Relaxed structures from a DFT study of these cases:
- a Si dangling bond (backed by one Ge, one O and one Si) with added F near the interface of HfO2/SiO2 on Si0.75Ge0.25(001) strained to Si
- a Si dangling bond (backed by one Ge, one O and one Si) near the interface of HfO2/SiO2 on Si0.75Ge0.25(001) strained to Si

They can include metastable forms and reference structures, such as a clean host or a free molecule. Learned potentials proposed many of the starting structures, and made any amorphous part.

A periodic cell (FGe22H4Hf33O130Si100, charge +1), relaxed in r2SCAN:
290
Lattice="10.8885 0 0 0 10.8885 0 1.0626 -0.3853 38.1647" pbc="T T T"
O 2.825 2.755 0.098
O 8.301 8.127 0.147
Si 4.036 3.846 0.209
Si 9.468 9.261 0.188
Si 4.051 9.357 0.23
Si 1.57 1.74 0.304
Si 1.98 7.021 0.267
Si 7.183 6.979 0.384
Si 7.489 1.79 0.466
Si 9.119 3.564 0.464
Ge 2.797 0.017 1.474
Si 0.233 8.116 1.482
Si 8.504 0.044 1.623
Si 5.664 2.757 1.593
Si 3.057 5.489 1.624
Ge 5.575 8.19 1.615
Ge 10.925 2.741 1.744
Ge 8.26 5.371 1.712
Si 4.288 1.299 2.86
Si 9.769 6.772 2.925
Si 1.506 9.511 2.944
Ge 1.536 4.191 2.963
Ge 7.015 9.608 2.965
Si 6.884 4.081 3.131
Si 4.321 6.803 3.08
Si 9.744 1.289 3.167
Ge 2.886 2.623 4.239
Ge 8.383 8.14 4.341
Si 2.922 8.209 4.341
Si 5.606 0.037 4.366
Si 8.319 2.708 4.419
Si 0.153 5.479 4.392
Si 0.234 10.821 4.448
Si 5.614 5.479 4.505
Si 4.221 3.978 5.63
Si 1.478 6.92 5.675
Si 1.562 1.338 5.783
Si 6.948 1.385 5.764
Si 9.703 4.084 5.777
Si 7.022 6.821 5.834
Si 9.716 9.516 5.769
Si 4.278 9.556 5.773
Ge 2.489 5.109 6.754
Ge 8.349 0.021 7.132
Si 11.033 2.67 7.142
Si 2.964 0.055 7.162
Ge 5.58 2.753 7.156
Si 8.405 5.48 7.178
Ge 11.05 8.169 7.191
Si 5.717 8.271 7.173
F 3.907 5.807 7.953
Si 9.713 1.349 8.544
Ge 1.581 9.581 8.543
Si 4.292 1.38 8.589
Si 1.437 4.022 8.561
Ge 6.988 4.156 8.559
Si 9.715 6.81 8.61
Si 7.048 9.583 8.592
Si 4.621 7.056 8.838
Si 11.063 0.023 9.928
Si 5.704 0.06 9.949
Si 2.978 2.83 9.895
Ge 8.358 2.72 9.958
Si 11.092 5.467 9.956
Ge 2.956 8.23 10.016
Si 8.399 8.221 9.972
Si 5.801 5.523 10.122
Si 1.585 1.431 11.141
Si 9.714 4.128 11.305
Si 1.578 6.805 11.349
Si 4.406 9.605 11.333
Si 7.014 1.367 11.421
Si 4.336 4.157 11.384
Si 7.119 6.89 11.427
Si 9.732 9.572 11.384
Ge 2.987 0.154 12.54
Ge 11.075 2.673 12.557
Si 2.996 5.553 12.737
Si 11.127 8.194 12.709
Si 8.353 -0.002 12.823
Si 5.683 2.759 12.79
Ge 8.428 5.492 12.792
Ge 5.713 8.229 12.801
Ge 1.577 4.083 13.902
Si 1.679 9.619 13.886
Si 9.79 1.338 14.084
Si 4.316 1.362 14.118
Si 7.013 4.12 14.199
Si 4.259 6.935 14.214
Si 9.82 6.877 14.163
Ge 7.061 9.56 14.4
Si 0.561 0.183 15.316
Si 2.653 2.52 15.259
Si 10.972 5.216 15.3
Si 8.738 2.977 15.36
Si 3.277 8.791 15.383
Si 5.073 10.445 15.446
Si 5.857 5.775 15.478
Si 8.278 7.856 15.667
O 1.587 1.381 15.751
O 9.848 4.109 15.825
O 7.085 6.77 15.889
H 0.886 5.776 16.404
O 3.058 3.333 16.596
O 8.201 2.188 16.681
O 11.193 10.241 16.707
O 2.475 8.652 16.833
H 5.302 -0.004 16.852
O 5.121 5.435 16.887
O 8.902 8.098 17.16
Si 1.278 9.367 17.699
O 6.48 3.558 18.016
Si 7.86 2.722 18.179
Si 2.595 3.391 18.151
O 10.041 5.914 18.156
O 1.069 3.978 18.259
Si 5.324 4.659 18.288
Si 9.794 7.499 18.393
O 11.226 8.252 18.395
O 9.224 3.478 18.666
O 2.693 1.906 18.75
O 3.836 4.229 18.805
Si 10.502 4.498 18.833
O 1.97 10.278 18.835
O 7.431 1.514 19.135
O 5.97 5.574 19.453
Si 2.072 0.764 19.697
O 9.005 7.728 19.811
O 0.568 1.281 20.049
O 6.665 10.07 20.139
Si 7.528 0.546 20.418
O 10.722 4.757 20.397
O 9.128 0.265 20.581
O 2.933 0.567 21.039
Si 6.389 5.188 20.976
Si 10.388 1.034 21.214
O 7.83 4.525 21.242
Si 9.192 7.991 21.407
Hf 5.994 8.803 21.479
O 5.279 4.156 21.59
O 6.384 6.662 21.672
O 10.363 8.957 21.746
O 7.077 1.205 21.811
O 3.244 5.751 21.818
Hf 9.71 4.461 22.007
O 4.143 8.223 22.033
O 10.027 2.418 22.055
O 7.852 8.575 22.225
O 2.849 3.133 22.32
Si 3.882 4.36 22.348
O 9.318 6.581 22.256
O 1.544 7.694 22.304
O 11.04 0.279 22.493
Si 3.007 7.18 22.525
O 5.381 10.277 22.737
Hf 3.147 1.029 22.955
O 11.289 4.812 23.308
Hf 0.69 9.23 23.285
O 2.58 9.949 23.447
Hf 7.574 6.637 23.504
Hf 6.574 0.844 23.7
O 4.9 1.955 23.746
O 1.585 1.809 23.893
O 3.833 4.595 24.005
O 6.464 5.004 23.976
Hf 10.429 1.533 24.117
O 8.854 4.858 24.111
O 8.403 1.978 24.164
O 3.339 7.202 24.201
O 5.871 7.613 24.201
Hf 1.841 3.823 24.333
Hf 4.43 9.188 24.287
O 11.457 7.821 24.817
Hf 10.423 6.027 24.896
O 10.628 10.594 24.888
O 8.725 7.448 24.953
Hf 5.03 5.916 25.14
O 6.212 10.14 25.05
O 3.708 0.331 25.213
Hf 7.495 3.6 25.171
O 10.99 3.068 25.414
O 1.372 5.472 25.629
O 6.575 1.663 25.708
Hf 4.535 2.193 25.883
O 2.709 3.003 26.057
O 5.579 4.005 26.085
Hf 2.148 7.31 26.166
O 3.706 8.766 26.188
O 6.692 6.261 26.478
O 3.751 6.015 26.664
O 8.594 9.758 26.681
O 9.78 5.982 26.768
Hf 6.81 -0.259 26.916
Hf 8.287 7.576 26.945
Hf 10.511 10.411 26.942
O 1.444 0.766 27.004
O 1.269 9.109 27.024
O 7.986 3.745 27.064
Hf 3.009 10.466 27.06
O 9.912 1.443 27.184
Hf 0.925 2.705 27.308
O 4.681 0.878 27.511
O 6.485 8.8 27.714
Hf 6.497 4.903 28.045
O 1.931 6.891 28.227
O 9.961 7.93 28.181
O 7.255 1.117 28.351
O 10.378 3.899 28.36
Hf 8.864 2.481 28.53
O 2.228 3.775 28.474
O 4.891 3.65 28.602
Hf 3.364 5.457 28.642
O 8.01 6.157 28.706
Hf 9.942 5.84 28.905
O 5.209 6.372 29.004
O 2.757 9.705 29.02
O 10.606 10.321 29.027
Hf 0.821 8.498 29.13
Hf 5.584 1.865 29.353
O 0.908 1.852 29.503
Hf 5.75 8.311 29.542
O 7.282 3.452 29.557
O 5.393 10.463 29.812
O 3.716 1.49 30.053
Hf 2.341 2.951 30.35
O 11.054 6.923 30.274
O 9.26 1.866 30.43
O 2.891 5.097 30.532
O 7.367 8.186 30.521
Hf 10.882 0.475 30.735
Hf 3.592 10.344 30.671
O 9.516 4.651 30.891
O 4.387 8.451 31.047
O 0.905 9.347 31.04
O 5.836 2.484 31.392
Hf 7.911 3.225 31.542
O 1.932 0.841 31.754
O 1.036 3.674 31.803
Si 10.557 4.489 32.105
Si 7.69 8.391 32.089
O 3.483 3.363 32.223
O 7.054 4.912 32.221
Hf 11.141 7.852 32.283
O 9.864 0.074 32.43
O 2.37 7.198 32.414
O 9.15 7.831 32.366
O 7.438 9.939 32.459
Hf 2.492 5.169 32.596
Si 4.813 2.584 32.661
O 7.79 1.694 32.793
O 11.211 5.798 32.777
O 6.478 7.576 32.906
O 3.196 9.822 32.861
Si 8.389 0.229 33.066
Si 2.731 0.46 33.139
O 4.244 1.105 33.05
O 4.7 5.926 33.087
Hf 4.031 7.934 33.107
O 9.736 3.571 33.208
Si 6.35 5.923 33.228
O 5.42 3.306 33.997
O 11.186 8.701 34.086
O 1.901 0.769 34.456
O 2.408 5.155 34.565
O 7.159 5.822 34.647
O 8.244 0.04 34.694
Si 9.952 3.418 34.862
O 3.393 7.571 34.976
O 11.479 2.875 35.212
O 8.769 2.486 35.421
O 9.609 4.893 35.419
O 9.238 7.452 35.4
O 3.465 2.527 35.491
Si 5.091 2.778 35.514
Si 10.742 8.112 35.506
Si 1.929 1.954 35.566
Si 8.463 6.044 35.595
Si 2.411 6.407 35.579
Si 7.781 1.217 35.693
O 6.169 1.546 35.662
O 11.798 6.948 35.888
O 5.425 3.768 36.778
O 10.798 9.188 36.765
O 1.825 1.262 37.035
O 2.808 5.811 37.054
O 7.842 5.975 37.102
O 8.093 0.744 37.204
H 5.773 9.539 37.191
H 10.692 3.64 37.327
O 4.02 7.85 37.945

A periodic cell (FGe22H4Hf33O130Si100, net moment 1 μB), relaxed in r2SCAN:
290
Lattice="10.8885 0 0 0 10.8885 0 1.0626 -0.3853 38.1647" pbc="T T T"
O 2.847 2.775 0.067
O 8.316 8.142 0.107
Si 4.051 3.874 0.207
Si 9.477 9.279 0.183
Si 1.599 1.759 0.317
Si 2.004 7.068 0.283
Si 4.077 9.4 0.267
Si 7.211 6.988 0.386
Si 7.506 1.811 0.476
Si 9.151 3.58 0.474
Ge 2.832 0.067 1.535
Si 0.247 8.15 1.484
Si 8.518 0.057 1.622
Si 5.682 2.79 1.595
Si 3.076 5.516 1.629
Ge 5.598 8.192 1.62
Ge 8.313 5.401 1.723
Ge 0.074 2.764 1.761
Si 4.3 1.392 2.922
Si 9.818 6.801 2.946
Ge 1.569 4.221 2.985
Si 1.516 9.532 2.953
Ge 7.026 9.625 2.959
Si 6.92 4.106 3.119
Si 4.343 6.817 3.093
Si 9.77 1.294 3.158
Si 2.914 8.213 4.345
Ge 8.407 8.165 4.343
Si 5.611 0.054 4.365
Ge 2.943 2.748 4.363
Si 8.352 2.722 4.403
Si 0.205 5.51 4.428
Si 0.259 -0.038 4.467
Si 5.662 5.491 4.505
Si 6.979 1.388 5.728
Si 1.583 6.859 5.728
Si 4.275 9.559 5.744
Si 1.591 1.376 5.799
Si 4.273 4.122 5.782
Si 9.737 4.09 5.758
Si 7.05 6.844 5.817
Si 9.744 9.525 5.773
Ge 8.363 0.043 7.128
Si 2.97 0.052 7.163
Si 0.215 2.742 7.157
Ge 5.624 2.726 7.154
Ge 2.909 5.495 7.17
Si 8.445 5.474 7.166
Ge 0.219 8.16 7.162
Si 5.653 8.239 7.157
Si 9.751 1.38 8.525
Si 1.554 4.102 8.546
Ge 7.008 4.125 8.543
Si 4.319 6.834 8.542
Ge 1.575 9.588 8.543
Si 6.993 9.627 8.549
Si 4.284 1.387 8.582
Si 9.808 6.792 8.585
F 7.153 6.973 8.698
Si 8.24 8.071 9.834
Si 11.002 -0.024 9.937
Si 2.934 2.784 9.914
Si 5.679 0.07 9.951
Ge 8.357 2.696 9.965
Si 11.13 5.445 9.965
Si 5.624 5.466 9.99
Ge 2.956 8.178 9.968
Si 1.534 1.377 11.125
Si 9.698 4.126 11.285
Si 9.617 9.471 11.299
Si 4.379 9.561 11.289
Si 7.001 1.35 11.422
Si 4.293 4.099 11.369
Si 1.564 6.814 11.351
Si 6.965 6.818 11.378
Ge 2.943 0.098 12.524
Ge 11.049 2.653 12.556
Si 2.971 5.527 12.725
Si 11.065 8.19 12.678
Si 8.34 -0.049 12.796
Si 5.65 2.731 12.787
Ge 8.334 5.46 12.753
Ge 5.666 8.2 12.806
Ge 1.547 4.07 13.896
Si 1.629 9.582 13.884
Si 4.275 1.322 14.087
Si 9.757 1.307 14.065
Si 9.75 6.849 14.106
Si 6.974 4.084 14.196
Si 4.215 6.908 14.214
Ge 7.027 9.541 14.381
Si 2.625 2.497 15.245
Si 0.534 0.169 15.314
Si 8.707 2.949 15.346
Si 10.913 5.202 15.264
Si 3.238 8.763 15.378
Si 5.038 10.421 15.433
Si 5.831 5.755 15.47
Si 8.243 7.832 15.648
O 1.554 1.37 15.759
O 9.809 4.088 15.823
O 7.055 6.747 15.905
H 0.804 5.791 16.373
O 3.057 3.298 16.59
O 8.183 2.169 16.685
O 11.171 10.238 16.721
H 5.257 -0.022 16.84
O 2.451 8.639 16.846
O 5.104 5.406 16.889
O 8.884 8.068 17.147
Si 1.254 9.355 17.699
Si 2.588 3.369 18.136
O 6.471 3.54 18.05
Si 7.854 2.704 18.176
O 10.024 5.897 18.174
O 1.063 3.96 18.251
Si 5.309 4.641 18.288
Si 9.772 7.485 18.38
O 11.201 8.243 18.403
O 9.219 3.456 18.675
O 2.681 1.888 18.752
O 3.823 4.205 18.808
Si 10.497 4.477 18.823
O 1.943 10.256 18.853
O 7.437 1.493 19.136
O 5.946 5.564 19.458
Si 2.057 0.748 19.694
O 8.986 7.72 19.808
O 0.559 1.278 20.058
O 6.662 10.059 20.148
Si 7.525 0.534 20.42
O 10.725 4.727 20.394
O 9.122 0.247 20.6
O 2.92 0.558 21.043
Si 6.381 5.177 20.972
Si 10.381 1.025 21.22
O 7.824 4.52 21.246
Si 9.187 7.979 21.399
Hf 5.992 8.788 21.477
O 5.276 4.144 21.598
O 6.377 6.65 21.675
O 10.358 8.944 21.749
O 7.071 1.198 21.813
O 3.243 5.744 21.824
Hf 9.709 4.452 21.997
O 4.139 8.217 22.044
O 10.02 2.406 22.068
O 7.847 8.56 22.227
O 2.843 3.127 22.328
O 9.317 6.57 22.254
O 1.54 7.684 22.31
Si 3.88 4.351 22.352
O 11.036 0.269 22.499
Si 3.003 7.171 22.53
O 5.382 10.266 22.738
Hf 3.14 1.02 22.952
O 11.285 4.803 23.309
Hf 0.684 9.221 23.286
Hf 7.572 6.624 23.499
O 2.575 9.94 23.452
Hf 6.57 0.835 23.699
O 4.896 1.947 23.745
O 1.582 1.799 23.896
O 3.83 4.586 24.01
O 6.46 4.994 23.978
Hf 10.426 1.525 24.121
O 8.851 4.85 24.116
O 8.399 1.968 24.17
O 3.336 7.193 24.206
O 5.869 7.602 24.202
Hf 1.837 3.814 24.334
Hf 4.429 9.179 24.286
O 11.454 7.814 24.82
Hf 10.421 6.02 24.894
O 10.625 10.585 24.893
O 8.722 7.441 24.951
Hf 5.03 5.909 25.142
O 6.211 10.132 25.052
O 3.708 0.323 25.214
Hf 7.494 3.592 25.171
O 10.99 3.061 25.418
O 1.371 5.466 25.628
O 6.571 1.655 25.708
Hf 4.533 2.186 25.88
O 2.708 2.996 26.059
O 5.579 3.997 26.089
Hf 2.147 7.303 26.167
O 3.707 8.758 26.189
O 6.692 6.256 26.479
O 3.751 6.009 26.666
O 8.591 9.755 26.682
O 9.781 5.98 26.768
Hf 6.807 -0.261 26.916
Hf 8.288 7.572 26.943
Hf 10.511 10.404 26.947
O 1.445 0.76 27.003
O 1.27 9.105 27.025
O 7.988 3.742 27.063
Hf 3.009 10.46 27.06
O 9.914 1.437 27.186
Hf 0.93 2.7 27.314
O 4.681 0.874 27.509
O 6.484 8.797 27.711
Hf 6.5 4.9 28.048
O 1.936 6.889 28.228
O 9.963 7.932 28.177
O 7.258 1.116 28.349
O 10.381 3.897 28.357
Hf 8.868 2.479 28.531
O 2.231 3.776 28.475
O 4.895 3.652 28.609
Hf 3.369 5.456 28.648
O 8.013 6.157 28.705
Hf 9.945 5.838 28.906
O 5.215 6.371 29.004
O 2.76 9.706 29.021
O 10.609 10.319 29.03
Hf 0.824 8.497 29.132
Hf 5.589 1.865 29.357
O 0.916 1.851 29.5
Hf 5.756 8.311 29.542
O 7.29 3.453 29.556
O 5.4 10.466 29.812
O 3.72 1.491 30.05
O 11.059 6.921 30.268
O 9.269 1.867 30.427
Hf 2.348 2.953 30.353
O 2.896 5.096 30.535
O 7.374 8.191 30.518
Hf 10.89 0.475 30.738
Hf 3.597 10.346 30.672
O 9.527 4.653 30.885
O 4.39 8.452 31.039
O 0.91 9.346 31.04
O 5.841 2.489 31.388
Hf 7.919 3.228 31.545
O 1.938 0.841 31.753
O 1.043 3.671 31.803
Si 10.565 4.488 32.103
Si 7.7 8.389 32.087
O 3.49 3.363 32.223
O 7.061 4.915 32.214
Hf 11.153 7.851 32.29
O 9.87 0.078 32.429
O 2.381 7.196 32.41
O 9.16 7.827 32.355
O 7.45 9.937 32.461
Hf 2.501 5.168 32.61
Si 4.822 2.585 32.662
O 7.793 1.69 32.78
O 11.222 5.796 32.774
O 6.486 7.576 32.9
O 3.203 9.822 32.851
O 4.253 1.101 33.035
Si 8.396 0.231 33.071
Si 2.74 0.46 33.14
O 4.711 5.926 33.087
Hf 4.043 7.935 33.108
O 9.739 3.571 33.2
Si 6.361 5.922 33.231
O 5.434 3.308 33.991
O 11.19 8.711 34.077
O 1.915 0.767 34.458
O 2.426 5.175 34.572
O 7.175 5.823 34.643
O 8.25 0.048 34.695
Si 9.965 3.421 34.862
O 3.404 7.591 34.965
O 11.494 2.873 35.195
O 8.774 2.494 35.403
O 9.628 4.901 35.403
O 9.249 7.458 35.38
O 3.476 2.535 35.468
Si 5.103 2.788 35.518
Si 10.748 8.127 35.506
Si 1.944 1.954 35.572
Si 8.479 6.048 35.598
Si 2.426 6.43 35.59
Si 7.792 1.226 35.702
O 6.179 1.554 35.657
O 11.808 6.962 35.871
O 5.44 3.789 36.764
O 10.809 9.207 36.75
O 1.85 1.27 37.038
O 2.839 5.86 37.059
O 7.866 5.974 37.1
O 8.117 0.763 37.206
H 5.788 9.59 37.224
H 10.716 3.631 37.322
O 4.029 7.913 37.958

A periodic cell (FGe22H4Hf33O130Si100, net moment 1 μB), relaxed in r2SCAN:
290
Lattice="10.8885 0 0 0 10.8885 0 1.0626 -0.3853 38.1647" pbc="T T T"
O 2.826 2.756 0.069
O 8.293 8.129 0.114
Si 4.036 3.848 0.218
Si 9.462 9.262 0.193
Si 4.05 9.351 0.236
Si 1.571 1.747 0.312
Si 1.979 7.024 0.281
Si 7.172 6.986 0.383
Si 7.494 1.791 0.476
Si 9.127 3.56 0.469
Ge 2.793 0.014 1.469
Si 0.228 8.123 1.483
Si 8.505 0.044 1.633
Si 5.664 2.753 1.596
Si 3.053 5.487 1.634
Ge 5.574 8.193 1.627
Ge 8.249 5.372 1.692
Ge 0.049 2.754 1.757
Si 4.287 1.291 2.854
Si 9.754 6.767 2.907
Si 1.503 9.517 2.947
Ge 1.545 4.197 2.996
Ge 7.015 9.611 2.977
Si 6.886 4.087 3.128
Si 4.319 6.805 3.092
Si 9.749 1.295 3.173
Ge 2.924 2.631 4.255
Ge 8.391 8.139 4.338
Si 2.911 8.215 4.348
Si 5.603 0.042 4.369
Si 8.325 2.72 4.426
Si 0.149 5.512 4.391
Si 5.618 5.473 4.509
Si 0.242 10.833 4.459
Si 4.235 3.997 5.664
Si 1.482 6.918 5.678
Si 1.573 1.359 5.792
Si 6.953 1.387 5.766
Si 9.722 4.095 5.78
Si 7.026 6.822 5.83
Si 9.723 9.515 5.771
Si 4.279 9.555 5.774
Ge 2.302 4.942 6.59
Ge 8.34 0.006 7.129
Si 2.967 0.058 7.163
Si 11.046 2.686 7.16
Ge 5.596 2.757 7.157
Si 8.409 5.481 7.175
Ge 11.063 8.173 7.185
Si 5.701 8.251 7.17
F 3.874 5.769 7.976
Si 9.71 1.337 8.531
Ge 1.588 9.579 8.547
Si 4.296 1.387 8.59
Si 1.453 4.03 8.577
Ge 6.999 4.155 8.564
Si 9.728 6.81 8.606
Si 7.036 9.566 8.586
Si 4.588 6.997 8.796
Si 11.063 0.021 9.923
Si 5.704 0.055 9.945
Si 2.976 2.832 9.905
Ge 8.366 2.71 9.953
Si 11.102 5.461 9.959
Ge 2.971 8.217 10.003
Si 8.403 8.216 9.966
Si 5.803 5.523 10.116
Si 1.591 1.423 11.139
Si 9.719 4.125 11.3
Si 1.582 6.808 11.345
Si 4.403 9.596 11.325
Si 7.017 1.364 11.416
Si 4.345 4.152 11.382
Si 7.122 6.883 11.42
Si 9.736 9.568 11.379
Ge 2.987 0.141 12.538
Ge 11.081 2.671 12.552
Si 3.001 5.551 12.732
Si 11.129 8.191 12.708
Si 8.358 -0.004 12.818
Si 5.685 2.754 12.788
Ge 8.429 5.485 12.786
Ge 5.717 8.225 12.792
Ge 1.583 4.081 13.9
Si 1.679 9.613 13.892
Si 9.795 1.337 14.081
Si 4.316 1.356 14.112
Si 7.016 4.116 14.197
Si 4.263 6.931 14.21
Si 9.819 6.871 14.159
Ge 7.063 9.556 14.393
Si 0.567 0.185 15.316
Si 2.657 2.515 15.254
Si 10.974 5.212 15.294
Si 8.743 2.978 15.354
Si 3.282 8.786 15.381
Si 5.077 10.441 15.441
Si 5.863 5.773 15.471
Si 8.277 7.853 15.659
O 1.589 1.382 15.766
O 9.853 4.106 15.838
O 7.087 6.767 15.907
H 0.881 5.771 16.405
O 3.067 3.325 16.599
O 8.206 2.193 16.685
O 11.199 10.246 16.717
H 5.302 -0.01 16.849
O 2.485 8.651 16.843
O 5.128 5.425 16.886
O 8.904 8.096 17.161
Si 1.284 9.366 17.696
O 6.485 3.556 18.045
Si 2.603 3.387 18.146
Si 7.869 2.721 18.178
O 10.044 5.914 18.171
O 1.076 3.974 18.269
Si 5.326 4.658 18.286
Si 9.797 7.503 18.387
O 11.23 8.254 18.402
O 9.23 3.475 18.682
O 2.7 1.906 18.76
O 3.84 4.226 18.81
Si 10.509 4.496 18.831
O 1.97 10.271 18.848
O 7.447 1.508 19.136
O 5.963 5.578 19.457
Si 2.074 0.761 19.695
O 9.01 7.732 19.813
O 0.571 1.283 20.055
O 6.67 10.071 20.146
Si 7.534 0.546 20.419
O 10.728 4.753 20.401
O 9.132 0.26 20.599
O 2.932 0.568 21.045
Si 6.386 5.189 20.974
Si 10.393 1.034 21.218
O 7.828 4.53 21.251
Si 9.193 7.99 21.406
Hf 5.995 8.8 21.475
O 5.278 4.156 21.595
O 6.38 6.661 21.678
O 7.077 1.208 21.812
O 3.243 5.754 21.823
O 10.358 8.959 21.762
Hf 9.712 4.462 22.002
O 4.144 8.226 22.042
O 10.029 2.416 22.064
O 7.85 8.571 22.227
O 2.846 3.136 22.326
O 9.32 6.58 22.259
O 1.544 7.696 22.31
Si 3.881 4.361 22.35
O 11.049 0.282 22.498
Si 3.007 7.182 22.529
O 5.387 10.274 22.738
Hf 3.144 1.03 22.955
O 11.287 4.813 23.312
Hf 0.691 9.232 23.291
Hf 7.574 6.634 23.502
O 2.582 9.95 23.453
Hf 6.574 0.845 23.699
O 4.899 1.955 23.746
O 1.586 1.811 23.9
O 3.832 4.596 24.009
O 6.463 5.003 23.979
Hf 10.429 1.535 24.12
O 8.853 4.859 24.117
O 8.403 1.977 24.168
O 3.339 7.202 24.205
O 5.872 7.611 24.206
Hf 1.84 3.824 24.337
Hf 4.432 9.188 24.288
O 11.456 7.822 24.821
Hf 10.422 6.029 24.897
O 10.626 10.594 24.891
O 8.723 7.449 24.954
Hf 5.031 5.917 25.143
O 6.213 10.141 25.052
O 3.709 0.333 25.217
Hf 7.495 3.6 25.172
O 10.99 3.068 25.418
O 1.371 5.474 25.632
O 6.574 1.664 25.708
Hf 4.535 2.192 25.884
O 2.71 3.004 26.06
O 5.579 4.005 26.088
Hf 2.149 7.311 26.17
O 3.707 8.767 26.19
O 6.691 6.262 26.481
O 3.751 6.016 26.666
O 8.592 9.76 26.684
O 9.78 5.985 26.77
Hf 6.807 -0.255 26.918
Hf 8.286 7.578 26.947
Hf 10.51 10.411 26.947
O 1.444 0.766 27.003
O 1.27 9.111 27.027
O 7.986 3.748 27.065
Hf 3.009 10.466 27.063
O 9.911 1.443 27.187
Hf 0.926 2.705 27.315
O 4.682 0.878 27.511
O 6.48 8.805 27.714
Hf 6.497 4.905 28.049
O 1.937 6.895 28.229
O 9.961 7.935 28.18
O 7.255 1.12 28.351
O 10.378 3.902 28.359
Hf 8.864 2.484 28.534
O 2.227 3.779 28.475
O 4.891 3.655 28.604
Hf 3.367 5.458 28.648
O 8.01 6.161 28.706
Hf 9.942 5.841 28.909
O 5.21 6.375 29.005
O 2.757 9.712 29.024
O 10.606 10.323 29.028
Hf 0.821 8.5 29.134
Hf 5.584 1.868 29.359
O 0.907 1.854 29.499
Hf 5.745 8.316 29.544
O 7.283 3.456 29.557
O 5.395 10.473 29.816
O 3.713 1.496 30.048
O 11.057 6.923 30.269
O 9.263 1.871 30.429
Hf 2.339 2.955 30.354
O 2.889 5.098 30.533
O 7.364 8.191 30.516
Hf 10.882 0.477 30.739
Hf 3.593 10.352 30.677
O 9.517 4.657 30.886
O 4.383 8.458 31.044
O 0.9 9.349 31.041
O 5.832 2.492 31.39
Hf 7.91 3.231 31.547
O 1.929 0.844 31.751
O 1.031 3.676 31.802
Si 10.553 4.493 32.106
Si 7.688 8.391 32.086
O 3.479 3.364 32.223
O 7.044 4.918 32.206
Hf 11.141 7.856 32.294
O 9.86 0.078 32.427
O 2.368 7.2 32.411
O 9.148 7.829 32.353
O 7.439 9.939 32.456
Hf 2.49 5.171 32.606
Si 4.811 2.587 32.664
O 7.785 1.691 32.778
O 11.21 5.801 32.775
O 6.473 7.578 32.898
O 3.188 9.823 32.857
O 4.242 1.101 33.032
Si 8.386 0.231 33.069
Si 2.726 0.463 33.141
O 4.695 5.929 33.081
Hf 4.026 7.937 33.117
O 9.723 3.579 33.202
Si 6.345 5.924 33.224
O 5.42 3.306 33.996
O 11.176 8.713 34.082
O 1.897 0.774 34.453
O 2.409 5.163 34.566
O 7.158 5.821 34.634
O 8.238 0.044 34.691
Si 9.945 3.423 34.865
O 3.387 7.573 34.971
O 11.476 2.879 35.192
O 8.759 2.488 35.404
O 9.601 4.9 35.412
O 9.231 7.458 35.376
O 3.461 2.531 35.469
Si 5.089 2.782 35.522
Si 10.731 8.123 35.509
Si 1.925 1.959 35.57
Si 8.455 6.052 35.596
Si 2.404 6.411 35.591
Si 7.778 1.218 35.701
O 6.165 1.546 35.654
O 11.787 6.952 35.865
O 5.426 3.773 36.775
O 10.793 9.194 36.76
O 1.822 1.273 37.033
O 2.794 5.818 37.058
O 7.822 5.994 37.089
O 8.101 0.748 37.203
H 5.775 9.528 37.194
H 10.693 3.611 37.318
O 4.03 7.836 37.933
